Relaxed structures from a DFT study of an N vacancy near the interface of Si3N4 on Si(111)

They can include metastable forms and reference structures, such as a clean host or a free molecule. Learned potentials proposed many of the starting structures, and made any amorphous part.

A periodic cell (H25N82Si172, charge +1), relaxed in r2SCAN:
279
Lattice="11.5491 0 0 0 13.3358 0 -0.9832 0.6514 26.3475" pbc="T T T"
Si 1.637 3.36 0.427
Si 7.476 6.506 0.444
Si 11.171 6.677 0.465
Si 3.635 6.934 0.546
Si 1.801 10.171 0.643
Si 11.264 0.294 0.724
Si 5.716 10.185 0.722
Si 3.554 0.153 0.818
Si 5.253 3.685 0.753
Si 9.342 10.231 0.923
Si 9.392 3.381 0.994
Si 1.675 5.669 1.147
Si 7.539 0.178 1.182
Si 11.337 8.993 1.265
Si 7.506 8.843 1.394
Si 5.479 5.83 1.542
Si 3.7 9.1 1.454
Si 1.606 12.379 1.488
Si 3.494 2.379 1.566
Si 7.31 2.494 1.627
Si 9.358 5.659 1.595
Si 5.523 12.38 1.575
Si 11.367 2.397 1.702
Si 9.483 12.404 1.823
Si 1.693 5.685 3.647
Si 11.345 9.013 3.718
Si 3.651 9.05 3.814
Si 7.472 8.977 3.797
Si 3.573 2.395 3.916
Si 9.376 5.711 3.931
Si 5.532 5.755 3.904
Si 1.657 12.396 3.867
Si 5.513 12.403 3.912
Si 7.401 2.422 3.964
Si 11.334 2.382 4.014
Si 9.452 12.387 4.099
Si 1.709 7.898 4.53
Si 3.581 4.626 4.633
Si 11.342 4.628 4.645
Si 9.42 7.948 4.624
Si 7.448 11.241 4.614
Si 3.591 11.265 4.616
Si 1.69 1.256 4.747
Si 5.496 1.287 4.714
Si 9.357 1.306 4.745
Si 7.439 4.633 4.72
Si 5.542 7.962 4.683
Si 11.359 11.205 4.692
Si 1.706 7.906 6.927
Si -0.24 4.609 7.013
Si 3.6 4.604 7.022
Si 9.393 7.941 6.987
Si 5.528 7.959 7.035
Si -0.215 11.269 7.031
Si 3.605 11.275 6.96
Si 7.428 11.276 6.985
Si 1.693 1.273 7.093
Si 5.522 1.292 7.063
Si 9.352 1.287 7.095
Si 7.455 4.621 7.062
Si 1.704 10.139 7.721
Si 9.367 10.173 7.716
Si 1.665 3.513 7.848
Si -0.223 6.825 7.756
Si 3.614 6.812 7.803
Si 7.448 6.846 7.796
Si 5.51 10.187 7.806
Si -0.25 13.513 7.84
Si 3.622 13.47 7.803
Si 5.54 3.516 7.863
Si 9.372 3.502 7.863
Si 7.417 13.491 7.864
Si 1.697 10.177 10.044
Si 9.355 10.177 10.038
Si -0.226 6.816 10.103
Si 7.422 6.833 10.144
Si 3.636 13.465 10.136
Si 1.649 3.52 10.225
Si 9.35 3.48 10.24
Si 3.632 6.787 10.172
Si 5.5 10.191 10.169
Si -0.251 13.551 10.21
Si 5.571 3.515 10.25
Si 7.402 13.487 10.259
Si -0.248 9.075 10.711
Si 3.612 2.362 10.829
Si 3.564 9.025 10.842
Si 7.447 9.067 10.846
Si 9.36 5.74 10.869
Si 1.696 12.395 10.874
Si 9.373 12.368 10.874
Si 1.687 5.756 11.007
Si -0.278 2.442 11.115
Si 5.553 5.729 11.111
Si 5.476 12.364 11.119
Si 7.447 2.352 11.161
Si -0.283 9.082 12.996
Si 3.594 2.362 13.124
Si 9.354 5.809 13.187
Si 3.472 9.05 13.155
Si 7.389 9.088 13.167
Si 9.372 12.35 13.194
Si 1.666 12.458 13.211
Si 1.772 5.811 13.394
Si -0.309 2.573 13.549
Si 7.458 2.315 13.637
Si 5.593 5.745 13.558
Si 5.395 12.324 13.562
Si 9.356 8.051 13.871
Si -0.211 11.257 13.87
Si 1.653 1.373 14.023
Si 5.425 8.099 14.018
Si 7.446 11.255 14.025
Si 3.638 4.493 14.081
Si 1.521 8.066 14.071
Si -0.254 5.035 14.195
Si 3.378 11.129 14.175
Si 9.515 1.07 14.283
Si 5.3 1.224 14.331
Si 7.632 4.664 14.337
H 7.641 11.056 15.495
N 9.669 8.219 15.591
N 5.362 8.699 15.646
N 0.122 11.222 15.612
N 1.932 1.474 15.734
N 3.519 3.902 15.689
H 7.096 2.145 15.781
N -0.544 5.867 15.815
N 1.025 8.432 15.796
N 2.979 10.463 15.816
N 9.809 13.582 15.845
N 8.091 4.811 16.037
H 9.359 9.113 15.965
N 4.757 1.253 16.064
H 6.11 8.35 16.243
Si 3.319 2.264 16.307
Si -0.434 7.611 16.307
Si 1.305 10.112 16.311
H 1.508 0.799 16.376
H -0.303 3.154 16.637
Si 9.721 4.999 16.63
Si 4.273 9.581 16.639
Si -0.619 12.396 16.637
N 7.154 2.245 16.794
N 10.277 3.374 16.837
Si 8.732 13.354 17.186
Si 7.102 3.938 17.254
Si 4.019 4.415 17.275
N 7.01 13.014 17.277
Si 5.927 1.163 17.36
N 5.628 4.61 17.516
H 3.205 7.643 17.532
H 8.165 7.825 17.529
H 3.471 12.465 17.574
H 1.999 5.471 17.672
N 5.178 10.592 17.691
N 9.641 11.897 17.651
N 0.61 13.074 17.697
N 3.627 8.525 17.815
N 3.229 2.9 17.887
N 2.939 5.555 18.047
N 10.827 8.15 18.043
N 0.962 10.413 18.009
Si 6.57 11.519 18.059
H 0.26 0.568 18.172
N 9.594 5.792 18.16
Si 9.641 2.696 18.264
N 9.36 1.027 18.427
Si 9.267 7.415 18.392
N 7.809 10.364 18.53
N 3.171 12.195 18.507
N 8.178 3.603 18.629
Si 1.502 11.958 18.683
H 10.215 5.414 18.867
N 5.123 1.464 18.999
Si 0.069 9.342 19.027
H 0.167 3.459 19.149
Si 9.22 11.202 19.123
Si 4.399 11.187 19.172
Si 4.401 8.404 19.326
Si 3.753 2.569 19.434
N -0.598 2.852 19.416
N 6.09 8.114 19.387
N 5.832 12.091 19.507
H 7.314 1.06 19.56
Si 7.321 9.242 19.666
Si 3.063 5.598 19.758
Si 8.677 0.648 19.938
H 1.659 1.688 19.913
N 8.455 7.767 19.983
N 10.317 10.142 19.996
Si 7.815 4.182 20.155
N 3.684 7.145 20.186
Si 5.54 13.624 20.165
N 4.055 4.17 20.28
N 6.617 5.408 20.282
N 1.165 9.025 20.347
N 4.08 9.858 20.275
N 8.569 12.309 20.31
N 1.418 11.999 20.415
N 2.463 1.954 20.479
N 1.505 6.112 20.549
Si 6.812 7.009 20.469
Si 2.168 7.713 20.847
H 9.058 7.875 20.807
N 9.303 4.495 20.94
Si 10.377 3.12 20.984
N 9.163 1.778 21.169
N 6.786 3.224 21.187
Si 5.524 4.385 21.183
N 7.179 9.904 21.21
N 4.286 13.047 21.276
Si 1.341 10.533 21.363
N 6.517 0.669 21.578
Si 2.639 12.681 21.586
Si 7.743 11.503 21.698
N 0.355 3.86 21.78
Si 10.21 10.067 21.772
Si 0.699 5.527 21.934
Si 7.586 1.951 21.953
Si 3.724 9.751 22.041
Si 2.192 1.64 22.189
N 6.513 7.323 22.156
N 2.705 11.079 22.338
N 2.684 8.355 22.381
Si 9.479 4.979 22.536
Si 6.559 8.955 22.538
N 0.138 10.425 22.516
Si 5.457 13.074 22.525
N -0.797 6.147 22.573
N 9.113 11.122 22.593
N 9.618 8.651 22.748
N 5.267 4.897 22.886
H 2.706 5.574 23.024
N 6.534 11.864 22.97
N 5.047 9.572 23.055
N 0.728 1.718 23.175
N 3.377 2.597 23.176
N 8.105 5.468 23.328
N 1.771 5.901 23.267
Si 0.151 3.349 23.413
N 9.993 3.5 23.376
Si 6.514 6.083 23.398
N 7.723 1.972 23.68
Si 10.502 7.445 23.658
Si 1.993 7.566 23.77
Si 8.898 9.872 23.777
Si 4.38 3.863 23.958
N 4.972 13.735 24.001
N 0.434 8.194 24.147
N 7.272 9.501 24.069
Si 5.952 10.642 24.066
Si 0.185 9.931 24.171
Si 3.702 1.463 24.444
Si 6.366 1.372 24.547
Si 9.134 2.648 24.593
Si 0.673 1.634 24.896
N 10.162 10.137 24.897
H 2.039 11.166 24.947
N 5.135 2.562 24.992
Si 8.386 5.678 25.014
H 3.897 8.131 24.953
N 0.706 3.403 25.093
N 9.698 6.862 25.139
N 6.764 6.431 25.151
N 3.013 7.669 25.154
N 1.13 10.836 25.249
H 4.847 12.188 25.176
N 10.383 1.416 25.333
H 3.586 5.652 25.256
H 10.111 11.07 25.289
N 2.315 0.994 25.382
N 3.945 4.705 25.372
N 5.074 11.215 25.387
N 8.595 4.016 25.597
H 7.761 13.327 25.657
H 8.155 11.28 25.837
N 7.103 0.728 25.882
H 5.328 2.92 25.94

A periodic cell (H25N82Si172, charge -1), relaxed in r2SCAN:
279
Lattice="11.5491 0 0 0 13.3358 0 -0.9832 0.6514 26.3475" pbc="T T T"
Si 7.438 6.578 0.432
Si 1.608 3.227 0.455
Si 11.168 6.712 0.478
Si 3.591 6.958 0.565
Si 1.794 10.281 0.595
Si 11.041 0.389 0.74
Si 5.706 10.203 0.716
Si 3.652 0.163 0.821
Si 5.251 3.706 0.756
Si 9.344 10.269 0.928
Si 9.342 3.463 1.02
Si 7.499 0.159 1.144
Si 1.653 5.612 1.114
Si 1.514 12.575 1.168
Si 11.351 9.042 1.256
Si 7.505 8.884 1.388
Si 3.662 9.153 1.444
Si 5.458 5.861 1.535
Si 3.519 2.378 1.581
Si 7.291 2.492 1.625
Si 9.32 5.73 1.603
Si 5.531 12.366 1.631
Si 11.299 2.44 1.741
Si 9.412 12.428 1.874
Si 1.676 5.686 3.626
Si 11.34 9.044 3.711
Si 1.633 12.416 3.681
Si 7.46 8.994 3.799
Si 3.635 9.082 3.806
Si 3.562 2.392 3.922
Si 9.358 5.743 3.936
Si 5.516 5.767 3.897
Si 5.504 12.395 3.95
Si 7.384 2.424 3.961
Si 11.315 2.399 4.038
Si 9.415 12.389 4.133
Si 1.699 7.907 4.51
Si 3.565 4.628 4.622
Si 11.323 4.645 4.649
Si 9.414 7.975 4.625
Si 3.533 11.305 4.59
Si 1.671 1.227 4.709
Si 5.485 1.29 4.723
Si 7.425 4.641 4.71
Si 5.523 7.978 4.672
Si 7.43 11.242 4.659
Si 11.373 11.249 4.655
Si 9.339 1.315 4.755
Si 1.699 7.915 6.913
Si 3.587 11.284 6.937
Si -0.251 4.626 7.013
Si 3.59 4.61 7.011
Si 5.517 7.968 7.026
Si 9.387 7.957 6.986
Si -0.22 11.28 7
Si 7.414 11.272 7.015
Si 1.682 1.273 7.059
Si 5.514 1.294 7.068
Si 9.338 1.294 7.1
Si 7.445 4.628 7.054
Si 1.693 10.149 7.711
Si 9.369 10.186 7.72
Si 1.655 3.511 7.832
Si -0.229 6.838 7.757
Si 3.605 6.817 7.795
Si 7.44 6.855 7.788
Si 5.485 10.193 7.808
Si -0.256 13.519 7.83
Si 3.606 13.474 7.797
Si 5.531 3.522 7.859
Si 9.363 3.511 7.862
Si 7.407 13.495 7.875
Si 1.692 10.179 10.034
Si 9.356 10.181 10.038
Si -0.229 6.822 10.102
Si 7.418 6.836 10.137
Si 3.63 13.467 10.129
Si 1.645 3.52 10.211
Si 5.568 3.517 10.245
Si 9.347 3.485 10.237
Si 3.628 6.788 10.166
Si 5.49 10.19 10.168
Si -0.254 13.553 10.202
Si 7.398 13.489 10.265
Si -0.248 9.079 10.713
Si 3.608 2.364 10.828
Si 3.556 9.024 10.84
Si 7.444 9.07 10.842
Si 9.357 5.744 10.871
Si 1.692 12.396 10.872
Si 9.372 12.37 10.878
Si 1.684 5.754 11.002
Si -0.279 2.443 11.111
Si 5.552 5.728 11.108
Si 5.469 12.364 11.117
Si 7.446 2.356 11.163
Si -0.278 9.079 12.996
Si 3.6 2.36 13.123
Si 9.356 5.807 13.19
Si 3.473 9.042 13.151
Si 7.391 9.082 13.161
Si 9.376 12.345 13.197
Si 1.67 12.452 13.208
Si 1.774 5.804 13.39
Si -0.302 2.568 13.546
Si 7.466 2.314 13.639
Si 5.599 5.736 13.556
Si 5.396 12.321 13.558
Si 9.361 8.049 13.87
Si -0.204 11.252 13.872
Si 1.661 1.367 14.025
Si 5.428 8.087 14.009
Si 7.447 11.249 14.023
Si 3.642 4.488 14.088
Si 1.524 8.058 14.069
Si -0.252 5.03 14.197
Si 3.382 11.12 14.174
Si 9.526 1.065 14.287
Si 5.311 1.222 14.327
Si 7.642 4.66 14.351
H 7.636 11.044 15.492
N 9.676 8.216 15.588
N 5.36 8.671 15.641
N 0.134 11.213 15.612
N 1.947 1.464 15.734
N 3.524 3.898 15.696
H 7.123 2.147 15.789
N -0.539 5.859 15.819
N 1.03 8.42 15.793
N 2.985 10.446 15.811
N 9.83 13.582 15.847
N 8.108 4.801 16.049
H 9.361 9.104 15.971
N 4.773 1.25 16.056
H 6.099 8.31 16.242
Si 3.333 2.257 16.308
Si -0.429 7.603 16.308
Si 1.313 10.098 16.311
H 1.519 0.794 16.381
Si 9.739 4.985 16.648
Si 4.278 9.56 16.636
Si -0.604 12.389 16.637
H -0.281 3.145 16.657
N 7.169 2.24 16.804
N 10.3 3.365 16.86
Si 8.753 13.357 17.193
Si 7.117 3.93 17.273
Si 4.024 4.403 17.29
N 7.03 13.004 17.255
Si 5.942 1.153 17.356
N 5.637 4.602 17.51
H 3.193 7.629 17.532
H 8.185 7.79 17.52
N 9.654 11.89 17.643
H 3.485 12.429 17.553
H 1.991 5.422 17.686
N 5.191 10.572 17.672
N 0.628 13.06 17.696
N 3.627 8.507 17.81
N 3.244 2.882 17.888
N 10.837 8.137 18.037
N 0.974 10.393 18.007
Si 6.587 11.501 18.029
N 2.926 5.527 18.066
H 0.264 0.539 18.186
N 9.619 5.779 18.177
Si 9.667 2.694 18.295
N 9.392 1.02 18.436
Si 9.28 7.4 18.401
N 7.825 10.345 18.505
N 3.187 12.169 18.488
N 8.2 3.603 18.643
Si 1.521 11.936 18.681
H 10.213 5.386 18.899
N 5.133 1.444 18.98
Si 0.084 9.321 19.03
Si 9.232 11.187 19.113
H 0.197 3.441 19.2
Si 4.418 11.168 19.167
Si 4.39 8.381 19.328
Si 3.762 2.551 19.442
N 6.087 8.1 19.368
H 7.337 1.056 19.505
N -0.59 2.859 19.456
N 5.854 12.072 19.469
Si 7.317 9.233 19.648
Si 3.05 5.559 19.785
Si 8.679 0.643 19.945
H 1.711 1.585 19.918
N 8.459 7.764 19.975
N 10.331 10.125 19.981
Si 5.559 13.6 20.135
Si 7.83 4.173 20.179
N 3.661 7.121 20.178
N 4.069 4.153 20.272
N 6.634 5.405 20.28
N 1.175 8.984 20.345
N 4.09 9.839 20.269
N 8.582 12.296 20.289
N 1.44 11.976 20.404
N 2.477 1.948 20.482
Si 6.815 7.006 20.461
N 1.518 6.025 20.638
H 9.05 7.878 20.808
Si 2.154 7.659 20.881
Si 10.387 3.097 21.036
N 9.303 4.466 20.999
N 9.152 1.767 21.183
N 6.765 3.205 21.152
Si 5.531 4.385 21.181
N 7.185 9.903 21.186
N 4.317 12.999 21.236
Si 1.359 10.514 21.355
N 6.562 0.63 21.52
Si 2.668 12.671 21.59
Si 7.762 11.496 21.684
Si 10.225 10.048 21.762
N 0.317 3.75 21.925
Si 7.562 1.952 21.955
Si 0.709 5.419 22.046
Si 3.731 9.728 22.045
N 6.5 7.344 22.129
Si 2.201 1.629 22.212
N 2.719 11.058 22.328
N 2.694 8.327 22.392
Si 6.567 8.97 22.527
N 0.154 10.402 22.499
Si 5.498 13.059 22.481
Si 9.487 4.941 22.61
N -0.782 6.105 22.623
N 9.133 11.109 22.568
N 9.627 8.64 22.731
N 5.269 4.927 22.868
N 6.554 11.845 22.941
N 3.413 2.618 23.145
H 2.725 5.549 23.106
N 5.057 9.575 23.055
N 0.794 1.566 23.242
N 8.103 5.531 23.33
N 1.788 5.872 23.342
Si 6.5 6.121 23.384
N 9.943 3.483 23.496
Si 0.077 3.105 23.572
N 7.61 2.065 23.652
Si 10.502 7.435 23.66
Si 1.996 7.549 23.795
Si 8.916 9.871 23.767
N 5.028 13.755 23.914
Si 4.399 3.885 23.95
N 0.434 8.181 24.138
N 7.287 9.512 24.053
Si 5.964 10.656 24.066
Si 0.203 9.917 24.161
Si 3.834 1.505 24.402
Si 6.365 1.348 24.536
Si 8.922 2.749 24.68
N 10.181 10.152 24.879
H 2.06 11.172 24.898
Si 0.903 1.23 25.034
N 5.184 2.603 24.953
Si 8.328 5.795 25.022
H 3.883 8.162 24.989
N 6.713 6.55 25.115
N 9.667 6.936 25.149
N 0.661 3.127 25.208
N 3.005 7.686 25.178
N 1.185 10.779 25.22
H 10.129 11.098 25.243
H 4.878 12.213 25.181
H 3.577 5.659 25.26
N 2.649 0.96 25.41
N 3.955 4.719 25.368
N 5.06 11.227 25.372
N 9.577 1.49 25.538
N 8.434 4.175 25.625
H 8.023 13.962 25.738
H 8.17 11.305 25.844
N 6.986 13.904 25.844
H 5.343 2.921 25.917

A periodic cell (H25N82Si172, charge +2, net moment 1 μB), relaxed in r2SCAN:
279
Lattice="11.5491 0 0 0 13.3358 0 -0.9832 0.6514 26.3475" pbc="T T T"
Si 7.467 6.458 0.447
Si 1.632 3.329 0.476
Si 11.186 6.668 0.479
Si 3.669 6.952 0.587
Si 3.511 0.115 0.65
Si 11.223 0.251 0.652
Si 5.295 3.566 0.683
Si 1.785 10.165 0.669
Si 5.701 10.182 0.729
Si 9.418 3.325 0.879
Si 9.319 10.2 0.926
Si 7.486 0.14 1.116
Si 1.694 5.662 1.144
Si 11.326 8.98 1.272
Si 7.483 8.812 1.386
Si 3.517 2.311 1.508
Si 7.31 2.452 1.534
Si 5.474 5.73 1.511
Si 3.69 9.104 1.497
Si 1.589 12.381 1.461
Si 5.467 12.377 1.546
Si 9.368 5.606 1.553
Si 11.355 2.346 1.671
Si 9.436 12.393 1.772
Si 1.697 5.671 3.638
Si 11.335 8.996 3.717
Si 7.456 8.957 3.785
Si 3.641 9.05 3.842
Si 1.639 12.389 3.842
Si 3.569 2.352 3.866
Si 7.414 2.408 3.889
Si 5.53 5.728 3.873
Si 9.373 5.675 3.899
Si 5.483 12.396 3.883
Si 11.316 2.352 3.988
Si 9.434 12.377 4.056
Si 1.703 7.884 4.534
Si 3.585 4.59 4.603
Si 11.342 4.605 4.623
Si 9.409 7.921 4.601
Si 7.429 11.231 4.583
Si 3.573 11.269 4.623
Si 1.684 1.243 4.729
Si 5.508 1.28 4.68
Si 9.341 1.29 4.73
Si 7.436 4.605 4.694
Si 5.534 7.936 4.676
Si 11.341 11.199 4.67
Si 1.697 7.895 6.928
Si 5.521 1.288 7.036
Si -0.248 4.596 6.997
Si 3.593 4.586 6.998
Si 7.449 4.607 7.041
Si 5.52 7.944 7.028
Si 9.382 7.925 6.969
Si -0.231 11.264 7.012
Si 3.59 11.274 6.962
Si 7.414 11.269 6.961
Si 1.681 1.267 7.076
Si 9.341 1.277 7.081
Si 1.692 10.135 7.718
Si 9.357 10.165 7.704
Si 1.66 3.507 7.843
Si -0.231 6.816 7.755
Si 3.61 6.796 7.8
Si 7.445 6.831 7.792
Si 5.503 10.179 7.798
Si -0.258 13.509 7.834
Si 3.619 13.475 7.795
Si 5.538 3.509 7.854
Si 9.367 3.494 7.856
Si 7.411 13.483 7.857
Si 1.683 10.179 10.041
Si 9.343 10.178 10.031
Si -0.237 6.817 10.105
Si 7.417 6.828 10.143
Si 3.627 13.471 10.13
Si 1.636 3.525 10.222
Si 5.563 3.516 10.243
Si 9.339 3.479 10.235
Si 3.625 6.78 10.173
Si 5.49 10.19 10.163
Si -0.262 13.556 10.206
Si 7.391 13.485 10.253
Si -0.254 9.08 10.727
Si 3.606 2.37 10.837
Si 3.557 9.025 10.847
Si 9.361 5.738 10.888
Si 7.444 9.066 10.851
Si 1.69 12.4 10.876
Si 9.37 12.371 10.885
Si 1.68 5.762 11.02
Si -0.285 2.449 11.124
Si 5.557 5.729 11.123
Si 5.469 12.367 11.12
Si 7.442 2.353 11.164
Si -0.296 9.104 13.016
Si 3.581 2.379 13.131
Si 9.353 5.814 13.209
Si 3.459 9.06 13.162
Si 7.381 9.093 13.171
Si 9.36 12.356 13.207
Si 1.657 12.468 13.212
Si 1.76 5.834 13.41
Si 7.449 2.319 13.639
Si -0.319 2.585 13.561
Si 5.604 5.751 13.575
Si 5.383 12.335 13.561
Si 9.357 8.062 13.894
Si -0.213 11.283 13.908
Si 1.65 1.384 14.04
Si 5.42 8.114 14.031
Si 7.439 11.262 14.038
Si 3.644 4.513 14.096
Si 1.514 8.097 14.109
Si -0.253 5.061 14.249
Si 3.37 11.144 14.188
Si 9.518 1.079 14.307
Si 5.293 1.242 14.341
Si 7.662 4.658 14.376
H 7.632 11.062 15.506
N 9.668 8.227 15.611
N 0.12 11.268 15.649
N 1.922 1.492 15.749
N 3.518 3.929 15.701
N 5.349 8.718 15.654
H 7.108 2.116 15.803
N 1.017 8.47 15.828
N 2.966 10.49 15.826
N -0.536 5.875 15.873
N 9.811 13.626 15.879
H 9.347 9.115 15.989
N 4.745 1.279 16.067
N 8.156 4.748 16.07
Si 3.307 2.291 16.317
Si -0.434 7.635 16.344
H 6.105 8.389 16.253
H 1.48 0.845 16.407
Si 1.299 10.157 16.355
Si 4.255 9.599 16.646
Si 9.763 4.991 16.727
Si 10.922 12.431 16.688
N 7.168 2.209 16.817
H -0.222 3.156 16.799
N 10.393 3.419 17.09
Si 8.71 13.397 17.202
Si 7.13 3.9 17.275
Si 4.03 4.433 17.29
N 6.992 13.013 17.274
Si 5.904 1.157 17.369
N 5.65 4.576 17.517
H 3.189 7.662 17.549
H 8.172 7.86 17.543
H 3.413 12.462 17.58
H 2.02 5.5 17.667
N 5.149 10.611 17.696
N 9.615 11.925 17.669
N 3.602 8.552 17.822
N 0.581 13.121 17.77
N 3.208 2.933 17.894
N 2.954 5.592 18.055
N 10.827 8.179 18.07
N 0.951 10.471 18.056
Si 6.55 11.523 18.061
H 0.201 0.599 18.249
N 9.566 5.821 18.224
Si 9.675 2.69 18.441
Si 9.26 7.451 18.423
N 9.337 1.027 18.488
N 7.791 10.369 18.529
N 3.148 12.231 18.534
N 8.172 3.586 18.678
Si 1.486 12.021 18.77
N 5.066 1.461 19
H 10.119 5.431 18.981
Si 0.065 9.38 19.058
Si 9.196 11.207 19.133
Si 4.374 11.214 19.183
Si 4.396 8.446 19.325
Si 3.734 2.589 19.435
N 6.08 8.139 19.381
H 7.197 0.993 19.474
N 5.812 12.099 19.503
H 0.035 3.497 19.592
Si 7.303 9.264 19.68
N -0.638 2.755 19.751
Si 3.058 5.654 19.768
Si 8.53 0.595 19.922
H 1.677 1.579 20.003
N 8.437 7.791 20.005
N 10.302 10.161 20.011
Si 7.729 4.202 20.167
N 3.694 7.191 20.193
Si 5.459 13.609 20.165
N 3.994 4.196 20.303
N 6.555 5.436 20.279
N 4.071 9.89 20.285
N 8.518 12.284 20.331
N 1.164 9.083 20.378
N 2.463 1.961 20.525
Si 6.784 7.034 20.475
N 1.43 12.088 20.523
N 1.526 6.186 20.603
H 9.028 7.911 20.837
N 9.239 4.491 20.94
Si 2.193 7.787 20.866
N 8.933 1.672 21.186
Si 10.023 2.946 21.197
N 6.698 3.255 21.212
Si 5.455 4.44 21.224
N 7.15 9.915 21.226
N 4.252 12.999 21.286
Si 1.343 10.582 21.415
N 6.428 0.665 21.547
Si 7.721 11.498 21.729
Si 10.21 10.075 21.786
Si 2.664 12.702 21.776
Si 7.424 1.937 21.971
Si 2.007 2.578 22.079
N 0.956 3.967 22.058
Si 0.922 5.642 22.089
Si 3.742 9.792 22.053
N 6.515 7.339 22.164
N 2.713 8.42 22.389
N 2.698 11.071 22.414
Si 9.494 5.059 22.479
N 0.12 10.467 22.544
N -0.682 6.08 22.648
Si 6.547 8.965 22.556
N 9.095 11.098 22.607
Si 5.426 13.099 22.558
N 9.648 8.625 22.752
N 5.204 4.978 22.888
N 6.528 11.905 23.004
N 0.741 1.789 23.108
N 10.052 3.4 23.079
N 5.054 9.603 23.072
N 3.36 2.672 23.161
H 2.867 5.756 23.205
N 8.141 5.513 23.301
N 1.92 6.072 23.417
Si 6.502 6.084 23.393
Si 0.204 3.422 23.492
N 7.742 1.879 23.646
Si 10.561 7.451 23.685
Si 3.164 0.979 23.778
Si 2.074 7.728 23.841
Si 8.899 9.844 23.787
Si 4.401 3.824 23.997
N 4.863 13.873 23.969
N 7.269 9.501 24.081
Si 5.958 10.665 24.088
N 0.462 8.249 24.167
Si 0.172 9.975 24.197
Si 6.279 1.46 24.548
Si 9.143 2.556 24.457
Si 0.579 1.572 24.821
N 5.593 2.95 24.869
N 10.146 10.137 24.915
Si 8.429 5.685 24.992
H 2.014 11.214 24.983
N 0.604 3.376 25.145
N 6.789 6.387 25.148
N 9.733 6.867 25.141
H 3.969 8.289 25.062
N 2.129 0.856 25.24
N 10.342 1.357 25.227
H 6.316 3.608 25.156
N 3.053 7.883 25.226
H 4.88 12.234 25.217
H 3.211 5.434 25.312
N 1.11 10.868 25.28
H 10.065 11.069 25.304
N 3.839 4.643 25.375
N 5.07 11.246 25.398
N 8.705 3.978 25.459
H 7.567 13.193 25.548
N 6.998 0.651 25.813
H 8.127 11.239 25.838
